Relaxed structures from a DFT study of an adlayer of CH3 on N-terminated ε-TaN(10-11)

They can include metastable forms and reference structures, such as a clean host or a free molecule. Learned potentials proposed many of the starting structures, and made any amorphous part.

A slab (C14H42N48Ta48), relaxed in rev-vdW-DF2 with the first 56 atoms held:
152
Lattice="10.7408 0 0 0 10.4199 0 0 0 25" pbc="T T F"
N 3.712 1.023 6
N 9.083 3.628 6
N 3.712 6.233 6
N 9.083 8.838 6
Ta 5.541 0 6.553
Ta 0.17 2.605 6.553
Ta 5.541 5.21 6.553
Ta 0.17 7.815 6.553
Ta 2.224 0 6.961
N 7.594 0.559 6.961
Ta 7.594 2.605 6.961
N 2.224 3.164 6.961
Ta 2.224 5.21 6.961
N 7.594 5.769 6.961
Ta 7.594 7.815 6.961
N 2.224 8.374 6.961
Ta 9.648 0 7.369
Ta 4.277 2.605 7.369
Ta 9.648 5.21 7.369
Ta 4.277 7.815 7.369
N 0.735 1.023 7.922
N 6.106 3.628 7.922
N 0.735 6.233 7.922
N 6.106 8.838 7.922
N 5.292 1.023 8.447
N 10.662 3.628 8.447
N 5.292 6.233 8.447
N 10.662 8.838 8.447
Ta 7.12 0 9
Ta 1.75 2.605 9
Ta 7.12 5.21 9
Ta 1.75 7.815 9
Ta 3.803 0 9.408
N 9.174 0.559 9.408
Ta 9.174 2.605 9.408
N 3.803 3.164 9.408
Ta 3.803 5.21 9.408
N 9.174 5.769 9.408
Ta 9.174 7.815 9.408
N 3.803 8.374 9.408
Ta 0.486 0 9.816
Ta 5.857 2.605 9.816
Ta 0.486 5.21 9.816
Ta 5.857 7.815 9.816
N 2.315 1.023 10.369
N 7.685 3.628 10.369
N 2.315 6.233 10.369
N 7.685 8.838 10.369
N 6.872 1.023 10.894
N 1.501 3.628 10.894
N 6.872 6.233 10.894
N 1.501 8.838 10.894
Ta 8.7 0 11.447
Ta 3.33 2.605 11.447
Ta 8.7 5.21 11.447
Ta 3.33 7.815 11.447
Ta 5.379 0.009 11.83
N 0.003 0.549 11.847
N 5.387 3.181 11.827
Ta 5.373 5.224 11.843
N 5.387 8.385 11.824
Ta 0.006 2.598 11.858
N 0.007 5.758 11.851
Ta 0.017 7.806 11.87
Ta 2.088 5.196 12.249
Ta 2.08 10.41 12.231
Ta 7.461 2.611 12.282
Ta 7.465 7.819 12.281
N 3.901 1.037 12.751
N 9.272 3.614 12.827
N 3.899 6.247 12.787
N 9.274 8.826 12.83
N 8.411 0.978 13.443
N 3.077 3.622 13.428
N 3.079 8.843 13.375
N 8.406 6.18 13.453
Ta 4.97 2.603 13.836
Ta 4.96 7.831 13.836
Ta 10.323 5.161 13.893
Ta 10.322 10.374 13.891
N 1.592 0.488 14.192
N 1.577 5.75 14.168
Ta 1.582 7.759 14.207
N 6.973 8.4 14.247
Ta 1.592 2.518 14.252
N 6.97 3.188 14.259
Ta 6.868 5.183 14.394
Ta 6.885 10.389 14.378
Ta 3.524 0.119 14.73
Ta 8.985 2.593 14.788
Ta 3.497 5.403 14.847
Ta 8.984 7.803 14.79
N 5.296 1.078 15.201
N 5.296 6.345 15.224
N 0.102 3.544 15.31
N 0.098 8.762 15.294
H 0.241 5.659 15.743
H 0.287 0.502 15.788
H 4.747 3.049 15.819
H 4.792 8.33 15.82
C 10.041 0.972 15.909
C 10.033 6.198 15.915
C 2.405 1.938 16.241
C 5.311 2.104 16.195
C 5.368 7.394 16.194
H 2.122 7.733 16.2
H 9.357 0.265 16.364
H 3.199 1.185 16.439
H 6.31 2.454 16.427
H 9.329 5.513 16.373
C 2.515 6.704 16.405
H 6.383 7.723 16.372
C 7.13 0.041 16.576
C 7.117 5.276 16.585
H 10.319 1.675 16.688
H 2.8 2.824 16.738
C 0.456 3.819 16.723
H 6.341 4.494 16.702
H 10.402 6.845 16.707
C 0.497 9.044 16.698
H 1.452 9.581 16.713
H 6.395 9.642 16.691
H 1.44 4.292 16.775
H 1.653 6.176 16.823
H 1.612 1.498 16.859
C 8.418 2.72 17.035
H 8.023 4.902 17.048
C 3.648 9.754 16.961
H 8.046 10.122 17.047
H 4.749 1.861 17.105
C 3.876 4.647 17.081
H 4.844 7.19 17.131
C 8.457 7.93 17.058
H 6.746 0.861 17.175
H 10.493 4.469 17.246
H 6.769 6.112 17.184
H 3.471 8.711 17.215
H 0.515 2.905 17.325
H 3.145 6.935 17.268
H 0.629 8.124 17.285
H 10.522 9.651 17.255
H 4.678 9.973 17.291
H 7.444 3.082 17.363
H 4.383 3.73 17.4
H 7.488 8.281 17.416
H 8.555 1.759 17.542
H 9.116 3.396 17.543
H 4.503 5.438 17.515
H 9.162 8.616 17.543
H 8.616 6.974 17.568
H 2.958 4.674 17.689
H 3.007 10.311 17.665

A slab (C14H42N48Ta48), relaxed in rev-vdW-DF2 with the first 56 atoms held:
152
Lattice="10.7408 0 0 0 10.4199 0 0 0 25" pbc="T T F"
N 3.712 1.023 6
N 9.083 3.628 6
N 3.712 6.233 6
N 9.083 8.838 6
Ta 5.541 0 6.553
Ta 0.17 2.605 6.553
Ta 5.541 5.21 6.553
Ta 0.17 7.815 6.553
Ta 2.224 0 6.961
N 7.594 0.559 6.961
Ta 7.594 2.605 6.961
N 2.224 3.164 6.961
Ta 2.224 5.21 6.961
N 7.594 5.769 6.961
Ta 7.594 7.815 6.961
N 2.224 8.374 6.961
Ta 9.648 0 7.369
Ta 4.277 2.605 7.369
Ta 9.648 5.21 7.369
Ta 4.277 7.815 7.369
N 0.735 1.023 7.922
N 6.106 3.628 7.922
N 0.735 6.233 7.922
N 6.106 8.838 7.922
N 5.292 1.023 8.447
N 10.662 3.628 8.447
N 5.292 6.233 8.447
N 10.662 8.838 8.447
Ta 7.12 0 9
Ta 1.75 2.605 9
Ta 7.12 5.21 9
Ta 1.75 7.815 9
Ta 3.803 0 9.408
N 9.174 0.559 9.408
Ta 9.174 2.605 9.408
N 3.803 3.164 9.408
Ta 3.803 5.21 9.408
N 9.174 5.769 9.408
Ta 9.174 7.815 9.408
N 3.803 8.374 9.408
Ta 0.486 0 9.816
Ta 5.857 2.605 9.816
Ta 0.486 5.21 9.816
Ta 5.857 7.815 9.816
N 2.315 1.023 10.369
N 7.685 3.628 10.369
N 2.315 6.233 10.369
N 7.685 8.838 10.369
N 6.872 1.023 10.894
N 1.501 3.628 10.894
N 6.872 6.233 10.894
N 1.501 8.838 10.894
Ta 8.7 0 11.447
Ta 3.33 2.605 11.447
Ta 8.7 5.21 11.447
Ta 3.33 7.815 11.447
Ta 5.379 0.014 11.835
N 0.012 0.552 11.836
N 5.386 3.182 11.824
Ta 5.376 5.225 11.835
N 5.389 8.39 11.822
Ta 0.008 2.597 11.859
N 0.003 5.754 11.853
Ta 0.009 7.803 11.857
Ta 2.077 5.196 12.247
Ta 2.084 10.407 12.24
Ta 7.46 2.615 12.278
Ta 7.465 7.821 12.281
N 3.904 1.036 12.768
N 9.27 3.611 12.834
N 3.9 6.247 12.771
N 9.274 8.82 12.818
N 8.416 0.984 13.432
N 3.07 3.619 13.416
N 8.407 6.188 13.449
N 3.081 8.836 13.404
Ta 4.968 2.627 13.829
Ta 4.973 7.84 13.83
Ta 10.32 5.16 13.907
Ta 10.326 10.377 13.876
N 1.594 0.485 14.21
N 1.592 5.699 14.211
Ta 1.577 2.506 14.264
N 6.967 3.209 14.251
Ta 1.595 7.732 14.258
N 6.981 8.414 14.251
Ta 6.878 5.2 14.394
Ta 6.887 10.411 14.375
Ta 3.535 0.15 14.755
Ta 8.966 2.617 14.779
Ta 3.536 5.359 14.757
Ta 8.998 7.818 14.782
N 5.311 1.129 15.207
N 5.295 6.346 15.211
N 0.08 3.535 15.315
N 0.111 8.781 15.303
C 10.036 0.939 15.809
H 4.779 3.117 15.797
H 0.244 5.674 15.811
H 4.776 8.344 15.789
C 10.024 6.197 15.934
H 9.492 0.043 16.101
C 2.452 1.951 16.25
C 5.35 2.177 16.178
C 5.321 7.393 16.184
H 0.262 1.001 16.294
C 2.382 7.121 16.257
H 9.423 1.651 16.445
H 6.354 2.53 16.373
H 9.315 5.526 16.405
H 6.323 7.727 16.425
H 3.252 1.208 16.471
H 3.163 6.355 16.484
C 7.22 0.178 16.558
C 7.072 5.271 16.596
H 2.861 2.866 16.676
C 0.433 3.783 16.733
H 6.317 4.48 16.748
H 10.342 6.906 16.696
C 0.5 9.103 16.691
H 1.44 9.662 16.684
H 6.452 9.799 16.659
H 1.426 4.239 16.789
H 1.563 6.681 16.838
H 2.763 7.995 16.785
H 1.697 1.563 16.944
C 8.428 7.98 17.021
H 8.129 10.239 17.028
H 4.807 1.963 17.105
C 3.818 4.702 17.079
H 7.987 4.939 17.069
H 4.738 7.186 17.086
C 3.82 9.908 17.063
H 6.845 0.994 17.168
C 8.456 2.815 17.214
H 6.713 6.119 17.172
H 10.516 9.703 17.245
H 0.443 2.854 17.313
H 10.494 4.456 17.253
H 0.65 8.204 17.299
H 7.479 8.409 17.346
H 4.281 3.769 17.413
H 4.151 8.923 17.402
H 4.582 0.163 17.485
H 7.42 3.025 17.478
H 4.46 5.467 17.545
H 8.494 7.008 17.519
H 9.173 8.597 17.54
H 9.031 3.64 17.634
H 2.877 4.768 17.651
H 2.917 10.111 17.664
H 8.724 1.95 17.851

A slab (C14H42N48Ta48), relaxed in rev-vdW-DF2 with the first 56 atoms held:
152
Lattice="10.7408 0 0 0 10.4199 0 0 0 25" pbc="T T F"
N 3.712 1.023 6
N 9.083 3.628 6
N 3.712 6.233 6
N 9.083 8.838 6
Ta 5.541 0 6.553
Ta 0.17 2.605 6.553
Ta 5.541 5.21 6.553
Ta 0.17 7.815 6.553
Ta 2.224 0 6.961
N 7.594 0.559 6.961
Ta 7.594 2.605 6.961
N 2.224 3.164 6.961
Ta 2.224 5.21 6.961
N 7.594 5.769 6.961
Ta 7.594 7.815 6.961
N 2.224 8.374 6.961
Ta 9.648 0 7.369
Ta 4.277 2.605 7.369
Ta 9.648 5.21 7.369
Ta 4.277 7.815 7.369
N 0.735 1.023 7.922
N 6.106 3.628 7.922
N 0.735 6.233 7.922
N 6.106 8.838 7.922
N 5.292 1.023 8.447
N 10.662 3.628 8.447
N 5.292 6.233 8.447
N 10.662 8.838 8.447
Ta 7.12 0 9
Ta 1.75 2.605 9
Ta 7.12 5.21 9
Ta 1.75 7.815 9
Ta 3.803 0 9.408
N 9.174 0.559 9.408
Ta 9.174 2.605 9.408
N 3.803 3.164 9.408
Ta 3.803 5.21 9.408
N 9.174 5.769 9.408
Ta 9.174 7.815 9.408
N 3.803 8.374 9.408
Ta 0.486 0 9.816
Ta 5.857 2.605 9.816
Ta 0.486 5.21 9.816
Ta 5.857 7.815 9.816
N 2.315 1.023 10.369
N 7.685 3.628 10.369
N 2.315 6.233 10.369
N 7.685 8.838 10.369
N 6.872 1.023 10.894
N 1.501 3.628 10.894
N 6.872 6.233 10.894
N 1.501 8.838 10.894
Ta 8.7 0 11.447
Ta 3.33 2.605 11.447
Ta 8.7 5.21 11.447
Ta 3.33 7.815 11.447
Ta 5.378 0.012 11.834
N 0.005 0.55 11.848
N 5.388 3.179 11.823
Ta 5.378 5.222 11.834
N 0.005 5.76 11.847
N 5.388 8.389 11.823
Ta 0.008 2.598 11.86
Ta 0.008 7.808 11.86
Ta 2.08 5.198 12.242
Ta 2.08 10.408 12.242
Ta 7.464 2.612 12.281
Ta 7.464 7.822 12.281
N 3.902 1.035 12.766
N 9.274 3.617 12.825
N 3.902 6.245 12.766
N 9.274 8.827 12.825
N 3.079 3.624 13.405
N 3.079 8.834 13.405
N 8.408 0.977 13.45
N 8.408 6.187 13.451
Ta 4.971 2.621 13.832
Ta 4.971 7.831 13.831
Ta 10.328 5.162 13.89
Ta 10.328 10.372 13.89
N 1.598 0.49 14.206
N 1.598 5.701 14.206
Ta 1.596 2.521 14.262
N 6.972 3.197 14.254
Ta 1.595 7.731 14.261
N 6.972 8.407 14.254
Ta 6.879 5.188 14.391
Ta 6.879 10.398 14.39
Ta 3.539 0.14 14.754
Ta 8.986 2.602 14.789
Ta 3.539 5.35 14.754
Ta 8.986 7.811 14.789
N 5.299 1.119 15.208
N 5.299 6.329 15.208
N 0.098 3.55 15.306
N 0.097 8.76 15.306
H 0.241 0.482 15.755
H 4.773 3.111 15.791
H 0.241 5.691 15.757
H 4.768 8.319 15.791
C 10.016 0.992 15.912
C 10.016 6.201 15.911
C 5.322 2.16 16.185
C 5.32 7.371 16.184
H 9.312 0.292 16.348
C 2.381 1.913 16.262
H 9.311 5.502 16.348
C 2.38 7.124 16.262
H 6.323 2.498 16.42
H 6.322 7.711 16.419
H 3.162 1.146 16.482
H 3.159 6.355 16.482
C 7.098 0.047 16.595
C 7.095 5.258 16.596
H 10.347 1.644 16.716
C 0.461 3.858 16.708
H 1.414 4.395 16.728
H 6.317 4.487 16.743
H 10.345 6.855 16.714
C 0.46 9.068 16.709
H 1.412 9.607 16.728
H 6.321 9.694 16.742
H 1.565 1.472 16.847
H 2.765 2.784 16.792
H 1.563 6.682 16.844
H 2.764 7.994 16.794
C 8.427 2.721 17.044
C 8.426 7.927 17.046
H 4.742 1.95 17.089
C 3.804 4.683 17.065
H 8.002 4.899 17.068
H 4.742 7.159 17.088
C 3.803 9.893 17.066
H 8.005 10.107 17.066
H 6.76 0.904 17.169
H 10.473 4.471 17.239
H 6.758 6.117 17.168
H 10.471 9.68 17.239
H 0.583 2.953 17.315
H 0.583 8.164 17.315
H 7.457 3.081 17.385
H 4.228 3.73 17.392
H 7.457 8.289 17.39
H 4.228 8.94 17.393
H 4.482 0.209 17.525
H 9.13 3.399 17.54
H 4.481 5.421 17.525
H 9.131 8.604 17.542
H 8.57 1.762 17.552
H 2.872 4.782 17.646
H 8.57 6.968 17.554
H 2.873 9.995 17.649

A slab (C15H45N48Ta48), relaxed in rev-vdW-DF2 with the first 56 atoms held:
156
Lattice="10.7408 0 0 0 10.4199 0 0 0 25" pbc="T T F"
N 3.712 1.023 6
N 9.083 3.628 6
N 3.712 6.233 6
N 9.083 8.838 6
Ta 5.541 0 6.553
Ta 0.17 2.605 6.553
Ta 5.541 5.21 6.553
Ta 0.17 7.815 6.553
Ta 2.224 0 6.961
N 7.594 0.559 6.961
Ta 7.594 2.605 6.961
N 2.224 3.164 6.961
Ta 2.224 5.21 6.961
N 7.594 5.769 6.961
Ta 7.594 7.815 6.961
N 2.224 8.374 6.961
Ta 9.648 0 7.369
Ta 4.277 2.605 7.369
Ta 9.648 5.21 7.369
Ta 4.277 7.815 7.369
N 0.735 1.023 7.922
N 6.106 3.628 7.922
N 0.735 6.233 7.922
N 6.106 8.838 7.922
N 5.292 1.023 8.447
N 10.662 3.628 8.447
N 5.292 6.233 8.447
N 10.662 8.838 8.447
Ta 7.12 0 9
Ta 1.75 2.605 9
Ta 7.12 5.21 9
Ta 1.75 7.815 9
Ta 3.803 0 9.408
N 9.174 0.559 9.408
Ta 9.174 2.605 9.408
N 3.803 3.164 9.408
Ta 3.803 5.21 9.408
N 9.174 5.769 9.408
Ta 9.174 7.815 9.408
N 3.803 8.374 9.408
Ta 0.486 0 9.816
Ta 5.857 2.605 9.816
Ta 0.486 5.21 9.816
Ta 5.857 7.815 9.816
N 2.315 1.023 10.369
N 7.685 3.628 10.369
N 2.315 6.233 10.369
N 7.685 8.838 10.369
N 6.872 1.023 10.894
N 1.501 3.628 10.894
N 6.872 6.233 10.894
N 1.501 8.838 10.894
Ta 8.7 0 11.447
Ta 3.33 2.605 11.447
Ta 8.7 5.21 11.447
Ta 3.33 7.815 11.447
N 0.005 0.554 11.845
N 5.381 3.182 11.843
N 0.012 5.764 11.835
Ta 10.723 7.819 11.849
Ta 0.009 2.602 11.857
Ta 5.383 5.22 11.865
N 5.384 8.347 11.89
Ta 5.386 10.408 11.861
Ta 2.085 5.191 12.242
Ta 7.448 2.632 12.26
Ta 7.442 7.804 12.287
Ta 2.07 10.417 12.259
N 3.906 1.019 12.809
N 9.276 3.632 12.813
N 3.88 6.23 12.817
N 9.235 8.83 12.845
N 8.471 6.222 13.348
N 8.412 1.052 13.363
N 3.05 3.588 13.372
N 3.041 8.843 13.378
Ta 10.268 0.014 13.887
Ta 4.941 2.621 13.894
Ta 10.348 5.176 13.885
Ta 4.851 7.732 13.945
Ta 6.873 0.042 14.143
N 1.546 0.5 14.24
N 6.95 3.222 14.237
N 1.601 5.722 14.167
Ta 1.471 7.753 14.172
Ta 1.572 2.527 14.304
Ta 6.956 5.229 14.289
N 6.949 8.379 14.35
Ta 8.919 2.671 14.739
Ta 3.584 5.232 14.709
Ta 3.507 0.15 14.769
Ta 9.106 7.764 14.821
N 0.113 8.917 15.242
N 5.395 1.019 15.265
N 0.026 3.533 15.326
N 5.415 6.161 15.42
C 6.391 8.714 15.631
H 5.289 8.998 15.59
C 3.178 7.384 15.676
H 9.445 10.24 15.84
C 9.542 0.918 15.912
C 4.56 3.604 15.898
C 10.677 6.507 15.919
H 0.083 5.431 15.965
H 6.884 9.658 16.038
H 0.968 6.832 16.114
H 4.033 7.932 16.066
H 2.402 8.014 16.14
H 8.489 1.078 16.229
H 4.121 2.673 16.234
C 8.117 5.841 16.163
H 8.993 5.227 16.272
C 2.198 1.821 16.356
H 5.547 3.717 16.353
H 7.315 5.09 16.36
H 3.098 6.466 16.357
H 6.585 8.025 16.433
H 3.864 4.281 16.523
H 1.518 9.855 16.472
H 2.938 0.996 16.552
C 5.865 1.206 16.65
H 6.785 1.778 16.646
C 0.626 9.239 16.581
H 10.159 1.177 16.773
H 1.298 1.354 16.77
C 0.28 3.704 16.776
H 1.302 4.038 16.911
C 5.475 6.286 16.902
H 10.158 6.743 16.852
C 8.232 3.119 17.014
H 2.536 2.584 17.065
H 7.185 3.438 17.128
H 8.045 6.432 17.071
C 8.691 8.503 17.115
C 3.804 9.763 17.111
H 6.042 0.259 17.175
H 0.895 8.347 17.17
H 10.665 9.791 17.208
H 5.158 1.755 17.288
H 0.121 2.772 17.329
H 10.379 4.439 17.271
H 6.407 6.694 17.29
H 4.691 6.922 17.317
H 4.676 9.127 17.35
H 8.599 9.584 17.307
H 5.378 5.307 17.388
H 8.796 3.903 17.52
H 2.948 9.213 17.526
H 7.805 8.085 17.617
H 8.345 2.248 17.684
H 3.925 0.195 17.798
C 2.704 5.276 17.767
H 9.519 8.176 17.762
H 1.706 5.724 17.864
H 2.707 4.284 18.248
H 3.429 5.908 18.294

A slab (C15H45N48Ta48), relaxed in rev-vdW-DF2 with the first 56 atoms held:
156
Lattice="10.7408 0 0 0 10.4199 0 0 0 25" pbc="T T F"
N 3.712 1.023 6
N 9.083 3.628 6
N 3.712 6.233 6
N 9.083 8.838 6
Ta 5.541 0 6.553
Ta 0.17 2.605 6.553
Ta 5.541 5.21 6.553
Ta 0.17 7.815 6.553
Ta 2.224 0 6.961
N 7.594 0.559 6.961
Ta 7.594 2.605 6.961
N 2.224 3.164 6.961
Ta 2.224 5.21 6.961
N 7.594 5.769 6.961
Ta 7.594 7.815 6.961
N 2.224 8.374 6.961
Ta 9.648 0 7.369
Ta 4.277 2.605 7.369
Ta 9.648 5.21 7.369
Ta 4.277 7.815 7.369
N 0.735 1.023 7.922
N 6.106 3.628 7.922
N 0.735 6.233 7.922
N 6.106 8.838 7.922
N 5.292 1.023 8.447
N 10.662 3.628 8.447
N 5.292 6.233 8.447
N 10.662 8.838 8.447
Ta 7.12 0 9
Ta 1.75 2.605 9
Ta 7.12 5.21 9
Ta 1.75 7.815 9
Ta 3.803 0 9.408
N 9.174 0.559 9.408
Ta 9.174 2.605 9.408
N 3.803 3.164 9.408
Ta 3.803 5.21 9.408
N 9.174 5.769 9.408
Ta 9.174 7.815 9.408
N 3.803 8.374 9.408
Ta 0.486 0 9.816
Ta 5.857 2.605 9.816
Ta 0.486 5.21 9.816
Ta 5.857 7.815 9.816
N 2.315 1.023 10.369
N 7.685 3.628 10.369
N 2.315 6.233 10.369
N 7.685 8.838 10.369
N 6.872 1.023 10.894
N 1.501 3.628 10.894
N 6.872 6.233 10.894
N 1.501 8.838 10.894
Ta 8.7 0 11.447
Ta 3.33 2.605 11.447
Ta 8.7 5.21 11.447
Ta 3.33 7.815 11.447
N 0.011 0.555 11.844
N 5.381 3.182 11.84
N 0.008 5.763 11.836
Ta 10.721 7.818 11.847
Ta 0.021 2.599 11.862
Ta 5.381 5.221 11.864
N 5.38 8.346 11.888
Ta 5.386 10.407 11.866
Ta 2.084 5.196 12.239
Ta 7.448 2.628 12.255
Ta 7.438 7.805 12.287
Ta 2.08 10.412 12.272
N 3.908 1.015 12.832
N 9.273 3.624 12.808
N 3.874 6.228 12.818
N 9.23 8.826 12.845
N 8.419 1.049 13.348
N 3.062 3.608 13.344
N 8.465 6.218 13.354
N 3.035 8.837 13.395
Ta 10.263 0.014 13.89
Ta 4.938 2.622 13.887
Ta 10.338 5.176 13.885
Ta 4.848 7.727 13.938
Ta 6.883 0.042 14.141
N 1.531 0.548 14.225
Ta 1.567 2.565 14.237
N 6.954 3.219 14.226
N 1.586 5.721 14.166
Ta 1.462 7.751 14.171
Ta 6.95 5.225 14.288
N 6.949 8.372 14.352
Ta 8.919 2.665 14.72
Ta 3.566 5.223 14.722
Ta 9.08 7.766 14.822
Ta 3.451 0.241 14.883
N 0.084 8.907 15.244
N 5.4 1.023 15.252
N 0.025 3.53 15.301
N 5.403 6.162 15.416
H 5.254 9.022 15.54
C 6.353 8.711 15.612
C 3.166 7.39 15.669
C 9.845 0.953 15.876
C 4.602 3.616 15.881
C 10.638 6.479 15.924
H 0.03 5.402 15.988
H 4.019 7.966 16.026
H 6.848 9.639 16.038
H 0.932 6.798 16.113
H 2.389 8.025 16.127
H 9.31 0.066 16.215
H 4.238 2.661 16.229
C 8.089 5.78 16.181
H 0.083 1.021 16.346
H 2.14 2.589 16.271
H 5.593 3.793 16.301
H 8.964 5.165 16.291
H 7.276 5.046 16.39
H 3.107 6.495 16.364
H 6.507 8.02 16.421
H 7.08 1.335 16.485
C 2.547 1.563 16.494
H 9.264 1.722 16.458
H 3.88 4.25 16.515
H 1.508 9.778 16.501
C 6.005 1.142 16.584
C 0.603 9.175 16.592
C 0.283 3.65 16.761
H 1.284 4.044 16.903
C 5.466 6.295 16.896
H 10.113 6.731 16.85
H 1.732 1.066 17.034
C 8.172 3.036 17.054
H 7.122 3.345 17.065
H 8.032 6.398 17.072
C 8.64 8.483 17.102
C 3.818 9.754 17.112
H 5.878 0.241 17.191
H 5.607 1.973 17.182
H 0.856 8.265 17.157
H 10.656 9.726 17.237
H 3.264 1.83 17.282
H 0.2 2.684 17.273
H 10.342 4.327 17.285
H 6.399 6.705 17.281
H 4.681 6.933 17.309
H 4.64 9.048 17.342
H 8.528 9.564 17.298
H 5.376 5.318 17.387
H 2.934 9.264 17.546
H 8.727 3.817 17.576
H 7.754 8.06 17.599
H 8.213 2.174 17.749
C 2.714 5.211 17.685
H 4.008 0.176 17.788
H 1.733 5.692 17.806
H 9.464 8.172 17.761
H 2.687 4.211 18.149
H 3.458 5.806 18.228

A slab (C15H45N48Ta48), relaxed in rev-vdW-DF2 with the first 56 atoms held:
156
Lattice="10.7408 0 0 0 10.4199 0 0 0 25" pbc="T T F"
N 3.712 1.023 6
N 9.083 3.628 6
N 3.712 6.233 6
N 9.083 8.838 6
Ta 5.541 0 6.553
Ta 0.17 2.605 6.553
Ta 5.541 5.21 6.553
Ta 0.17 7.815 6.553
Ta 2.224 0 6.961
N 7.594 0.559 6.961
Ta 7.594 2.605 6.961
N 2.224 3.164 6.961
Ta 2.224 5.21 6.961
N 7.594 5.769 6.961
Ta 7.594 7.815 6.961
N 2.224 8.374 6.961
Ta 9.648 0 7.369
Ta 4.277 2.605 7.369
Ta 9.648 5.21 7.369
Ta 4.277 7.815 7.369
N 0.735 1.023 7.922
N 6.106 3.628 7.922
N 0.735 6.233 7.922
N 6.106 8.838 7.922
N 5.292 1.023 8.447
N 10.662 3.628 8.447
N 5.292 6.233 8.447
N 10.662 8.838 8.447
Ta 7.12 0 9
Ta 1.75 2.605 9
Ta 7.12 5.21 9
Ta 1.75 7.815 9
Ta 3.803 0 9.408
N 9.174 0.559 9.408
Ta 9.174 2.605 9.408
N 3.803 3.164 9.408
Ta 3.803 5.21 9.408
N 9.174 5.769 9.408
Ta 9.174 7.815 9.408
N 3.803 8.374 9.408
Ta 0.486 0 9.816
Ta 5.857 2.605 9.816
Ta 0.486 5.21 9.816
Ta 5.857 7.815 9.816
N 2.315 1.023 10.369
N 7.685 3.628 10.369
N 2.315 6.233 10.369
N 7.685 8.838 10.369
N 6.872 1.023 10.894
N 1.501 3.628 10.894
N 6.872 6.233 10.894
N 1.501 8.838 10.894
Ta 8.7 0 11.447
Ta 3.33 2.605 11.447
Ta 8.7 5.21 11.447
Ta 3.33 7.815 11.447
N 0.011 0.555 11.844
N 5.381 3.183 11.839
N 0.009 5.763 11.836
Ta 10.721 7.818 11.847
Ta 0.021 2.599 11.862
Ta 5.381 5.221 11.864
N 5.38 8.346 11.887
Ta 5.386 10.408 11.865
Ta 2.085 5.196 12.239
Ta 7.448 2.628 12.255
Ta 7.439 7.805 12.287
Ta 2.08 10.412 12.273
N 3.907 1.015 12.832
N 9.274 3.624 12.807
N 3.874 6.228 12.819
N 9.23 8.826 12.846
N 8.419 1.049 13.348
N 3.062 3.608 13.345
N 8.465 6.218 13.353
N 3.034 8.837 13.395
Ta 10.263 0.014 13.89
Ta 4.939 2.622 13.887
Ta 10.338 5.177 13.885
Ta 4.848 7.727 13.938
Ta 6.883 0.042 14.14
N 1.53 0.548 14.225
Ta 1.566 2.566 14.238
N 6.954 3.219 14.225
N 1.587 5.721 14.167
Ta 1.462 7.751 14.172
Ta 6.949 5.224 14.287
N 6.949 8.372 14.352
Ta 8.918 2.665 14.72
Ta 3.565 5.222 14.726
Ta 9.08 7.765 14.822
Ta 3.451 0.243 14.882
N 0.084 8.908 15.245
N 5.4 1.023 15.252
N 0.023 3.53 15.301
N 5.403 6.163 15.415
H 5.256 9.026 15.541
C 6.354 8.713 15.612
C 3.169 7.396 15.668
C 9.842 0.952 15.876
C 4.607 3.615 15.878
C 10.641 6.48 15.925
H 0.036 5.404 15.988
H 4.021 7.974 16.023
H 6.852 9.64 16.037
H 0.935 6.802 16.112
H 2.393 8.035 16.124
H 9.307 0.065 16.214
H 4.24 2.664 16.237
C 8.092 5.779 16.179
H 0.08 1.021 16.346
H 2.143 2.595 16.27
H 5.598 3.792 16.298
H 8.967 5.162 16.285
H 7.279 5.045 16.386
H 3.112 6.506 16.364
H 6.508 8.023 16.422
H 7.08 1.336 16.485
C 2.545 1.567 16.492
H 9.261 1.722 16.459
H 3.885 4.253 16.511
H 1.503 9.785 16.501
C 6.005 1.142 16.584
C 0.602 9.177 16.593
C 0.278 3.649 16.761
H 1.28 4.038 16.906
C 5.47 6.295 16.895
H 10.116 6.731 16.851
H 1.729 1.072 17.032
C 8.17 3.036 17.055
H 7.12 3.345 17.066
H 8.038 6.392 17.074
C 8.64 8.481 17.101
C 3.816 9.759 17.114
H 5.88 0.239 17.19
H 5.605 1.971 17.183
H 0.86 8.269 17.157
H 10.652 9.724 17.238
H 3.263 1.831 17.281
H 0.191 2.683 17.273
H 10.339 4.328 17.285
H 6.403 6.707 17.277
H 4.685 6.931 17.31
H 4.634 9.049 17.343
H 8.525 9.562 17.298
H 5.385 5.318 17.386
H 8.725 3.818 17.575
H 7.756 8.055 17.599
H 2.93 9.274 17.55
C 2.719 5.198 17.663
H 4.011 0.182 17.788
H 8.211 2.175 17.751
H 1.744 5.688 17.788
H 9.466 8.171 17.761
H 2.683 4.197 18.125
H 3.469 5.783 18.21
